Relaxed crystal structures

YBi(BO3)2 (R-3), relaxed in r2SCAN:
{"group": "R-3", "cell": {"a": 5.053, "c": 16.887}, "sites": [["Bi", "3a", 0, 0, 0], ["Y", "3b", 0, 0, 0.5], ["B", "6c", 0, 0, 0.2488], ["O", "18f", 0.2647, -0.0156, 0.2485]]}

BiHfTaO6 (P312), relaxed in r2SCAN:
{"group": "P312", "cell": {"a": 5.395, "c": 4.903}, "sites": [["Bi", "1a", 0, 0, 0], ["Hf", "1d", "1/3", "2/3", 0.5], ["Ta", "1f", "2/3", "1/3", 0.5], ["O", "6l", 0.3703, 0.0121, 0.2785]]}

BiAl(BO3)2 (P-31c), relaxed in r2SCAN:
{"group": "P-31c", "cell": {"a": 4.769, "c": 10.378}, "sites": [["Al", "2b", 0, 0, 0], ["Bi", "2c", "1/3", "2/3", 0.25], ["B", "4f", "2/3", "1/3", 0.102], ["O", "12i", -0.0758, 0.2801, 0.1075]]}

BiAl(BO3)2 (R-3c), relaxed in r2SCAN:
{"group": "R-3c", "cell": {"a": 4.756, "c": 31.28}, "sites": [["Al", "6b", 0, 0, 0], ["Bi", "6a", 0, 0, 0.25], ["B", "12c", 0, 0, 0.3676], ["O", "36f", 0.0753, -0.2797, 0.0358]]}

BiGa(BO3)2 (R-3c), relaxed in r2SCAN:
{"group": "R-3c", "cell": {"a": 4.806, "c": 31.875}, "sites": [["Ga", "6b", 0, 0, 0], ["Bi", "6a", 0, 0, 0.25], ["B", "12c", 0, 0, 0.3683], ["O", "36f", 0.0711, -0.2907, 0.0366]]}

BiAl(BO3)2 (P63/m), relaxed in r2SCAN:
{"group": "P6_3/m", "cell": {"a": 4.75, "c": 10.484}, "sites": [["Al", "2b", 0, 0, 0], ["Bi", "2c", "1/3", "2/3", 0.25], ["B", "4f", "2/3", "1/3", 0.1009], ["O", "12i", -0.0737, 0.2818, 0.1067]]}
